Relaxed structures: KTaO3/LaAl0.75In0.25O3 on LaAl0.75In0.25O3(001)

Each layer is strained to the substrate's lattice, and an alloy is one ordered cell. In a superlattice, the layers' middles were held while the interfaces relaxed.

Bulk KTaO3, strained in its (001) plane, started from a⁻a⁻c⁻ tilts (KTaO3), relaxed in r2SCAN:
{"group": "I4/mcm", "cell": {"a": 5.482, "c": 8.068}, "sites": [["K", "4b", 0, 0.5, 0.25], ["O", "4a", 0, 0, 0.25], ["O", "8h", 0.2495, 0.2505, 0], ["Ta", "4c", 0, 0, 0]]}

Bulk LaAl0.75In0.25O3, strained in its (001) plane, started from a⁻a⁻c⁻ tilts (LaAl0.75In0.25O3), relaxed in r2SCAN:
{"group": "P-1", "cell": {"a": 5.482, "b": 5.482, "c": 7.794, "alpha": 90.04, "beta": 90.53, "gamma": 90.0}, "sites": [["Al", "1b", 0, 0, 0.5], ["Al", "1e", 0.5, 0.5, 0], ["Al", "1h", 0.5, 0.5, 0.5], ["In", "1a", 0, 0, 0], ["La", "2i", 0.011, 0.5002, 0.7409], ["La", "2i", 0.4939, 0.9987, 0.2588], ["O", "2i", 0.0067, 0.0529, 0.7325], ["O", "2i", 0.2127, 0.3191, 0.0281], ["O", "2i", 0.2427, 0.7401, 0.5219], ["O", "2i", 0.2596, 0.2421, 0.4711], ["O", "2i", 0.3183, 0.7865, 0.9751], ["O", "2i", 0.4889, 0.4477, 0.745]]}

A superlattice of the two layers (10 Al, 3 In, 11 K, 13 La, 72 O and 11 Ta atoms), relaxed in r2SCAN:
120
Lattice="5.482 0 0 0 5.482 0 0.0219 -0.2321 47.5146" pbc="T T T"
Ta 5.457 0.018 0.087
O 0.051 0.011 1.985
K 2.742 0.011 1.962
O 2.695 2.756 1.967
K 5.473 2.753 1.962
Ta 2.735 2.749 3.898
O 1.362 1.376 4.018
O 4.113 1.373 3.982
O 1.365 4.126 4.021
O 4.115 4.124 3.984
Ta 5.482 0.008 4.095
K 2.74 0.004 6.037
O 5.472 0.005 6.042
K 5.48 2.745 6.038
O 2.746 2.745 6.058
Ta 5.482 0 8.068
O 1.37 1.371 8.068
O 4.111 1.37 8.068
Ta 2.741 2.741 8.068
O 1.371 4.112 8.068
O 4.112 4.111 8.068
K 2.741 0 10.085
O 5.482 0 10.085
O 2.741 2.741 10.085
K 5.482 2.741 10.085
Ta 5.482 0 12.102
O 1.37 1.371 12.102
O 4.111 1.37 12.102
Ta 2.741 2.741 12.102
O 1.371 4.112 12.102
O 4.112 4.111 12.102
K 2.741 0 14.119
O 5.482 0 14.119
O 2.741 2.741 14.119
K 5.482 2.741 14.119
Ta 5.48 0.003 16.093
O 1.347 1.391 16.118
O 4.094 1.357 16.127
Ta 2.736 2.745 16.138
O 1.384 4.135 16.108
O 4.125 4.101 16.133
O 0.018 -0.004 18.127
K 2.734 0.016 18.091
O 2.705 2.743 18.13
K 5.479 2.755 18.081
Ta 5.47 0.011 20.103
O 4.295 1.571 20.064
Ta 2.748 2.759 20.19
O 1.174 3.932 20.184
O 3.857 4.358 20.165
O 1.593 1.136 20.273
O 5.311 0.011 22.054
O 2.84 2.698 22.112
K 0.012 2.759 22.297
La 2.756 0.084 22.403
O 1.755 4.277 24.049
In 0.02 -0.039 24.184
O 1.311 1.593 24.161
O 3.81 1.196 24.343
Al 2.735 2.726 24.314
O 4.217 3.816 24.459
La 2.744 -0.069 26.211
La 0.022 2.678 26.183
O 2.493 2.756 26.209
O 0.281 -0.096 26.274
O 4.182 1.39 27.851
O 4.055 4.117 27.921
Al 5.488 -0.054 28.067
Al 2.757 2.698 28.081
O 1.443 1.271 28.236
O 1.333 4.001 28.289
La 2.751 -0.009 29.927
O 5.203 -0.028 29.867
La 5.481 2.703 29.92
O 3.035 2.614 29.97
O 1.181 1.655 31.722
O 1.757 4.229 31.717
In 5.49 -0.089 31.928
Al 2.749 2.652 31.928
O 3.741 1.075 32.139
O 4.318 3.648 32.134
La 0.017 2.597 33.947
O 2.461 2.681 33.915
La 2.754 5.313 33.945
O 0.304 -0.128 34.013
O 4.163 1.297 35.607
O 4.073 4.025 35.642
Al 5.494 -0.125 35.825
Al 2.753 2.616 35.825
O 1.433 1.207 36.008
O 1.342 3.935 36.042
O 5.202 -0.122 37.637
La 2.751 -0.081 37.704
O 3.044 2.551 37.735
La 5.488 2.636 37.702
O 1.183 1.591 39.541
O 1.776 4.163 39.539
In 5.497 -0.162 39.729
Al 2.762 2.578 39.73
O 3.741 0.993 39.942
O 4.337 3.564 39.937
O 2.497 2.601 41.738
O 0.28 -0.201 41.824
La 0.028 2.526 41.763
La 2.758 5.245 41.759
O 4.194 1.234 43.486
O 4.065 3.975 43.51
Al 2.745 2.534 43.649
Al 0.031 -0.207 43.653
O 1.464 1.094 43.801
O 1.313 3.833 43.827
La 2.76 -0.219 45.529
O 5.319 -0.187 45.511
O 2.958 2.526 45.53
La 5.476 2.519 45.531
O 1.399 1.188 47.287
O 1.427 3.893 47.278
O 4.134 3.858 47.45
O 4.096 1.158 47.462
Al 2.771 2.524 47.508
